Relaxed structures: GaN/In0.375Al0.625N on GaN(10−10)

Each layer is strained to the substrate's lattice, and an alloy is one quasirandom cell.

A superlattice of the two layers (Al20Ga32In12N64), relaxed in r2SCAN:
128
Lattice="10.362 0 0 0 6.364 0 0 0 22.5072" pbc="T T T"
N 0.64 1.564 0.826
N 5.836 1.588 0.803
Ga 3.873 1.563 0.878
Ga 9.039 1.602 0.909
N 0.695 4.785 0.85
Ga 3.826 4.792 0.918
N 5.76 4.772 1.023
Ga 9.102 4.753 0.954
Ga 1.286 0.007 1.813
Ga 6.455 0.019 1.83
Ga 1.283 3.163 1.781
N 3.231 3.161 1.804
Ga 6.455 3.16 1.827
N 8.416 6.36 1.816
N 3.23 0.014 1.857
N 8.415 3.177 1.854
N 0.653 3.177 3.637
N 0.643 -0.001 3.651
Ga 3.879 0.003 3.681
N 5.829 0.014 3.674
Ga 9.051 0.001 3.653
Ga 3.871 3.175 3.657
N 5.822 3.166 3.67
Ga 9.058 3.177 3.67
Ga 1.288 1.588 4.578
N 3.236 1.592 4.602
Ga 6.465 1.592 4.603
N 8.417 1.587 4.569
Ga 1.289 4.771 4.571
N 3.241 4.768 4.593
Ga 6.46 4.77 4.579
N 8.415 4.773 4.563
N 0.651 1.585 6.423
Ga 3.874 1.589 6.444
N 5.824 1.59 6.439
Ga 9.06 1.588 6.391
N 0.651 4.776 6.418
Ga 3.875 4.774 6.439
N 5.826 4.774 6.428
Ga 9.058 4.774 6.388
Ga 1.288 3.182 7.337
N 8.417 3.181 7.283
N 8.419 6.363 7.285
Ga 6.464 0 7.358
N 3.237 3.183 7.366
Ga 6.466 3.182 7.352
Ga 1.288 6.362 7.362
N 3.237 6.363 7.382
Ga 9.06 0.002 9.104
Ga 9.053 3.18 9.105
N 0.667 0.001 9.234
Ga 3.871 0.002 9.234
N 5.811 0.005 9.199
N 0.654 3.18 9.176
Ga 3.879 3.182 9.203
N 5.818 3.18 9.194
N 8.363 4.78 9.942
N 8.363 1.585 9.952
Ga 1.333 1.62 10.132
Ga 6.423 1.594 10.142
Ga 1.331 4.744 10.128
Ga 6.423 4.774 10.118
N 3.29 1.61 10.191
N 3.285 4.757 10.185
In 9.018 4.768 11.937
Al 3.93 1.614 11.989
N 5.832 1.589 12.047
In 9.017 1.595 11.953
N 0.774 1.751 11.986
N 0.773 4.61 11.98
Al 3.928 4.757 11.977
N 5.829 4.786 11.998
N 3.412 0.001 12.767
Al 1.442 3.182 12.973
N 3.342 3.187 12.976
Al 6.32 3.214 12.962
N 8.156 3.184 12.959
Al 6.441 6.344 12.956
In 1.31 6.36 12.996
N 8.344 6.361 13.14
N 0.926 3.184 14.843
In 9.147 3.216 14.782
N 5.714 3.333 14.773
N 5.945 6.239 14.752
In 3.869 6.35 14.831
Al 3.827 3.209 14.881
Al 9.051 6.341 14.888
N 0.643 6.343 15.028
N 8.538 1.495 15.774
Al 1.348 1.581 15.849
In 6.439 1.624 15.805
Al 6.427 4.776 15.784
N 8.303 4.871 15.76
N 3.25 1.704 15.902
N 3.219 4.668 15.923
Al 1.349 4.772 15.86
N 0.766 4.907 17.644
N 0.83 1.457 17.655
Al 3.888 1.598 17.71
Al 3.929 4.771 17.685
N 5.847 4.77 17.675
In 8.996 4.789 17.732
N 5.774 1.607 17.829
In 9.069 1.568 17.779
N 3.411 3.198 18.528
Al 1.426 6.352 18.644
Al 6.3 0.015 18.691
In 1.314 3.195 18.737
Al 6.426 3.175 18.691
N 3.329 6.352 18.66
N 8.139 6.362 18.777
N 8.334 3.182 18.93
N 5.7 0.136 20.502
N 5.951 3.07 20.49
N 0.876 6.356 20.499
Al 3.805 0.015 20.561
In 9.107 0.02 20.614
In 3.87 3.164 20.584
Al 9.039 3.159 20.691
N 0.616 3.159 20.763
Al 1.287 1.554 21.549
Al 6.447 1.59 21.488
In 6.461 4.81 21.539
N 3.149 1.458 21.578
N 8.331 1.697 21.625
N 8.56 4.657 21.644
Al 1.285 4.786 21.55
N 3.179 4.899 21.571
